Relaxed surfaces of PtSO4 (P42/m)

Miller indices refer to the conventional cell with roughly a = 4.3 Å, c = 8.8 Å. A slab's termination, or an adsorbate's site, needn't be the most stable one. Unless it was free, the lattice is the bulk crystal's, which may come from another functional.

A (101) slab (16 O, 4 Pt and 4 S atoms), relaxed in r2SCAN:
24
Lattice="4.3212 0 0 0 9.8298 0 0 0 22.4501" pbc="T T F"
O 0.705 3.64 7.111
O 3.324 5.124 7.934
S 4.319 4.049 8.274
O 3.469 2.941 8.903
O 3.355 7.662 9.143
Pt 2.14 6.026 9.261
Pt 4.298 1.222 9.361
O 0.878 4.485 9.427
O 0.786 9.208 9.71
S 0.001 8.046 10.195
O 0.924 6.971 10.595
O 0.844 1.753 11.048
O 3.477 8.409 11.402
O 3.397 3.191 11.855
S 4.32 2.116 12.255
O 3.535 0.954 12.74
O 3.444 5.677 13.023
Pt 0.023 8.94 13.089
Pt 2.182 4.135 13.189
O 0.966 2.499 13.307
O 0.852 7.22 13.547
S 0.002 6.112 14.176
O 0.997 5.038 14.516
O 3.616 6.522 15.339

A (101) slab with CO added as an adsorbate (1 C, 33 O, 8 Pt and 8 S atoms), relaxed in r2SCAN with the first 28 atoms held:
50
Lattice="8.6424 0 0 0 9.8298 0 0 0 22.4501" pbc="T T F"
O 0.705 3.64 5.861
O 5.026 3.64 5.861
O 3.324 5.124 6.684
O 7.646 5.124 6.684
S 4.319 4.049 7.024
S 8.641 4.049 7.024
O 3.469 2.941 7.653
O 7.79 2.941 7.653
O 3.355 7.662 7.893
O 7.676 7.662 7.893
Pt 2.14 6.026 8.011
Pt 6.461 6.026 8.011
Pt 4.298 1.222 8.111
Pt 8.619 1.222 8.111
O 0.878 4.485 8.177
O 5.199 4.485 8.177
O 0.786 9.208 8.46
O 5.107 9.208 8.46
S 0.001 8.046 8.945
S 4.322 8.046 8.945
O 0.924 6.971 9.345
O 5.245 6.971 9.345
O 0.844 1.753 9.798
O 5.165 1.753 9.798
O 3.477 8.409 10.152
O 7.799 8.409 10.152
O 3.397 3.191 10.605
O 7.718 3.191 10.605
S 4.32 2.121 10.997
S 8.634 2.108 11.001
O 7.841 0.946 11.476
O 3.504 0.968 11.477
O 3.386 5.673 11.763
O 7.746 5.68 11.757
Pt 0.013 8.937 11.841
Pt 2.156 4.119 11.938
Pt 6.49 4.133 11.925
Pt 4.33 8.998 11.929
O 0.952 2.478 12.066
O 5.279 2.489 12.061
O 5.136 7.198 12.218
O 0.836 7.215 12.308
S 4.295 6.113 12.89
S 8.619 6.104 12.919
O 5.279 5.031 13.231
O 0.964 5.021 13.26
C 4.999 9.55 13.542
O 7.905 6.507 14.08
O 3.619 6.554 14.061
O 5.427 0.052 14.536

A (101) slab with CO added as an adsorbate (1 C, 33 O, 8 Pt and 8 S atoms), relaxed in r2SCAN with the first 28 atoms held:
50
Lattice="8.6424 0 0 0 9.8298 0 0 0 22.4501" pbc="T T F"
O 0.705 3.64 5.861
O 5.026 3.64 5.861
O 3.324 5.124 6.684
O 7.646 5.124 6.684
S 4.319 4.049 7.024
S 8.641 4.049 7.024
O 3.469 2.941 7.653
O 7.79 2.941 7.653
O 3.355 7.662 7.893
O 7.676 7.662 7.893
Pt 2.14 6.026 8.011
Pt 6.461 6.026 8.011
Pt 4.298 1.222 8.111
Pt 8.619 1.222 8.111
O 0.878 4.485 8.177
O 5.199 4.485 8.177
O 0.786 9.208 8.46
O 5.107 9.208 8.46
S 0.001 8.046 8.945
S 4.322 8.046 8.945
O 0.924 6.971 9.345
O 5.245 6.971 9.345
O 0.844 1.753 9.798
O 5.165 1.753 9.798
O 3.477 8.409 10.152
O 7.799 8.409 10.152
O 3.397 3.191 10.605
O 7.718 3.191 10.605
S 4.284 2.094 10.987
S 8.62 2.089 10.997
O 3.358 0.987 11.364
O 7.85 0.915 11.468
O 7.62 5.693 11.705
O 3.303 5.648 11.77
Pt 0.098 8.931 11.841
Pt 2.096 4.077 11.904
Pt 6.426 4.111 11.905
O 0.934 2.437 12.072
O 5.226 2.414 12.078
Pt 3.764 8.969 12.104
O 0.822 7.12 12.194
O 4.742 7.323 12.597
S 8.553 6.083 12.842
S 4.091 6 13.009
O 0.827 4.94 13.178
O 5.229 5.048 13.213
C 2.53 9.284 13.412
O 1.397 9.429 13.653
O 7.883 6.543 14.008
O 3.328 6.129 14.2

A (101) slab with H2O added as an adsorbate (2 H, 33 O, 8 Pt and 8 S atoms), relaxed in r2SCAN with the first 28 atoms held:
51
Lattice="8.6424 0 0 0 9.8298 0 0 0 22.4501" pbc="T T F"
O 0.705 3.64 5.861
O 5.026 3.64 5.861
O 3.324 5.124 6.684
O 7.646 5.124 6.684
S 4.319 4.049 7.024
S 8.641 4.049 7.024
O 3.469 2.941 7.653
O 7.79 2.941 7.653
O 3.355 7.662 7.893
O 7.676 7.662 7.893
Pt 2.14 6.026 8.011
Pt 6.461 6.026 8.011
Pt 4.298 1.222 8.111
Pt 8.619 1.222 8.111
O 0.878 4.485 8.177
O 5.199 4.485 8.177
O 0.786 9.208 8.46
O 5.107 9.208 8.46
S 0.001 8.046 8.945
S 4.322 8.046 8.945
O 0.924 6.971 9.345
O 5.245 6.971 9.345
O 0.844 1.753 9.798
O 5.165 1.753 9.798
O 3.477 8.409 10.152
O 7.799 8.409 10.152
O 3.397 3.191 10.605
O 7.718 3.191 10.605
S 4.321 2.113 11
S 8.639 2.11 11.008
O 3.539 0.946 11.486
O 7.846 0.966 11.517
O 3.458 5.67 11.776
Pt 4.37 8.939 11.825
Pt 2.186 4.128 11.936
O 7.716 5.689 11.851
Pt 8.64 8.945 11.88
Pt 6.497 4.119 11.965
O 0.969 2.502 12.057
O 5.282 2.49 12.062
O 0.877 7.184 12.181
O 5.192 7.215 12.297
S 0.051 6.14 12.903
S 4.33 6.116 12.924
O 0.997 5.035 13.267
O 5.313 5.038 13.294
O 0.58 9.325 13.818
H 1.545 9.291 13.876
O 3.615 6.551 14.078
O 8.096 6.671 14.099
H 0.256 8.515 14.271

A (101) slab (32 O, 8 Pt and 8 S atoms), relaxed in HSE06+D4 with the first 28 atoms held:
48
Lattice="8.6424 0 0 0 9.8298 0 0 0 22.4501" pbc="T T F"
O 0.705 3.64 5.861
O 5.026 3.64 5.861
O 3.324 5.124 6.684
O 7.646 5.124 6.684
S 4.319 4.049 7.024
S 8.641 4.049 7.024
O 3.469 2.941 7.653
O 7.79 2.941 7.653
O 3.355 7.662 7.893
O 7.676 7.662 7.893
Pt 2.14 6.026 8.011
Pt 6.461 6.026 8.011
Pt 4.298 1.222 8.111
Pt 8.619 1.222 8.111
O 0.878 4.485 8.177
O 5.199 4.485 8.177
O 0.786 9.208 8.46
O 5.107 9.208 8.46
S 0.001 8.046 8.945
S 4.322 8.046 8.945
O 0.924 6.971 9.345
O 5.245 6.971 9.345
O 0.844 1.753 9.798
O 5.165 1.753 9.798
O 3.477 8.409 10.152
O 7.799 8.409 10.152
O 3.397 3.191 10.605
O 7.718 3.191 10.605
S 0.006 2.131 10.995
S 4.328 2.131 10.995
O 3.556 0.969 11.487
O 7.877 0.969 11.487
O 3.429 5.69 11.731
O 7.75 5.69 11.731
Pt 0.017 8.961 11.821
Pt 4.338 8.961 11.821
Pt 2.177 4.153 11.902
Pt 6.498 4.153 11.902
O 0.965 2.525 12.036
O 5.286 2.525 12.036
O 0.826 7.237 12.237
O 5.148 7.237 12.237
S 4.312 6.13 12.865
S 8.633 6.13 12.865
O 0.979 5.064 13.198
O 5.3 5.064 13.198
O 3.613 6.547 14.024
O 7.934 6.547 14.024

A (101) slab with CO added as an adsorbate (1 C, 33 O, 8 Pt and 8 S atoms), relaxed in HSE06+D4 with the first 28 atoms held:
50
Lattice="8.6424 0 0 0 9.8298 0 0 0 22.4501" pbc="T T F"
O 0.705 3.64 5.861
O 5.026 3.64 5.861
O 3.324 5.124 6.684
O 7.646 5.124 6.684
S 4.319 4.049 7.024
S 8.641 4.049 7.024
O 3.469 2.941 7.653
O 7.79 2.941 7.653
O 3.355 7.662 7.893
O 7.676 7.662 7.893
Pt 2.14 6.026 8.011
Pt 6.461 6.026 8.011
Pt 4.298 1.222 8.111
Pt 8.619 1.222 8.111
O 0.878 4.485 8.177
O 5.199 4.485 8.177
O 0.786 9.208 8.46
O 5.107 9.208 8.46
S 0.001 8.046 8.945
S 4.322 8.046 8.945
O 0.924 6.971 9.345
O 5.245 6.971 9.345
O 0.844 1.753 9.798
O 5.165 1.753 9.798
O 3.477 8.409 10.152
O 7.799 8.409 10.152
O 3.397 3.191 10.605
O 7.718 3.191 10.605
S 0.006 2.134 10.988
S 4.323 2.126 10.991
O 3.547 0.963 11.475
O 7.855 0.978 11.471
O 3.414 5.692 11.723
O 7.707 5.687 11.731
Pt 4.333 8.959 11.82
Pt 2.168 4.149 11.893
Pt 6.48 4.14 11.904
Pt 0.024 9.009 11.896
O 0.958 2.516 12.04
O 5.276 2.509 12.043
O 0.804 7.216 12.182
O 5.138 7.233 12.248
S 8.616 6.131 12.842
S 4.295 6.126 12.861
O 0.951 5.054 13.173
O 5.274 5.051 13.195
C 0.742 9.56 13.499
O 3.589 6.543 14.017
O 7.944 6.571 14.009
O 1.204 0.056 14.471

A (101) slab with H2O added as an adsorbate (2 H, 33 O, 8 Pt and 8 S atoms), relaxed in HSE06+D4 with the first 28 atoms held:
51
Lattice="8.6424 0 0 0 9.8298 0 0 0 22.4501" pbc="T T F"
O 0.705 3.64 5.861
O 5.026 3.64 5.861
O 3.324 5.124 6.684
O 7.646 5.124 6.684
S 4.319 4.049 7.024
S 8.641 4.049 7.024
O 3.469 2.941 7.653
O 7.79 2.941 7.653
O 3.355 7.662 7.893
O 7.676 7.662 7.893
Pt 2.14 6.026 8.011
Pt 6.461 6.026 8.011
Pt 4.298 1.222 8.111
Pt 8.619 1.222 8.111
O 0.878 4.485 8.177
O 5.199 4.485 8.177
O 0.786 9.208 8.46
O 5.107 9.208 8.46
S 0.001 8.046 8.945
S 4.322 8.046 8.945
O 0.924 6.971 9.345
O 5.245 6.971 9.345
O 0.844 1.753 9.798
O 5.165 1.753 9.798
O 3.477 8.409 10.152
O 7.799 8.409 10.152
O 3.397 3.191 10.605
O 7.718 3.191 10.605
S 0.004 2.123 10.999
S 4.329 2.128 10.991
O 3.562 0.962 11.484
O 7.869 0.979 11.511
O 3.44 5.682 11.739
O 7.709 5.698 11.82
Pt 4.365 8.959 11.803
Pt 2.181 4.143 11.903
Pt 6.495 4.135 11.93
Pt 8.633 8.956 11.865
O 0.969 2.526 12.036
O 5.282 2.516 12.041
O 0.851 7.198 12.146
O 5.167 7.23 12.234
S 4.321 6.135 12.864
S 0.041 6.151 12.857
O 0.986 5.055 13.207
O 5.297 5.066 13.226
O 0.543 9.32 13.801
H 1.503 9.326 13.895
O 3.618 6.58 14.016
O 8.09 6.674 14.052
H 0.234 8.501 14.245
